Relaxed point defects in Ti2SiOs3 (P63/mmc)

Each is one defect in a periodic cell, named by the atoms that it adds and removes. Nearby atoms may have rearranged, and its site needn't be the most stable one. Unless it was free, the lattice is the bulk crystal's, which may come from another functional.

One interstitial H atom (HOs18Si6Ti12), relaxed in r2SCAN with the lattice free:
37
Lattice="0.0066 -0.0022 7.5776 0.0199 9.0646 -0.0012 -7.8265 4.5148 -0.0077" pbc="T T T"
Si -2.563 4.539 0.013
Si -7.805 13.564 0.012
Ti -5.162 3.015 0.496
Ti -7.783 7.449 0.529
Ti -2.572 7.535 0.496
Os -5.409 7.485 1.849
Os -1.175 1.004 1.926
Os -2.825 2.954 1.887
Os -6.334 5.094 1.921
Os -1.106 5.11 1.919
Os -3.802 5.493 1.911
Os -0.15 7.499 1.893
Os -3.681 9.602 1.885
Os -6.398 9.999 1.887
Ti -2.553 7.522 3.31
Ti -7.784 7.557 3.323
Ti -5.182 12.034 3.298
Si -2.553 4.527 3.791
Si -5.154 9.041 3.767
Si -7.791 13.542 3.8
Ti -5.162 5.996 4.274
Ti -7.786 10.53 4.281
Ti -2.566 10.546 4.281
Os -1.419 3.416 5.656
Os -4.026 3.917 5.701
Os -7.517 6.037 5.706
Os -2.329 6.055 5.692
Os -3.945 8.033 5.673
Os -6.593 8.433 5.659
Os -1.416 8.468 5.69
Os -4.931 10.594 5.656
Os -6.531 12.606 5.689
H -0.115 4.303 6.658
Ti -5.166 6.004 7.088
Ti -2.567 10.521 7.086
Ti -7.742 10.719 7.112
Si -5.135 9.079 7.563
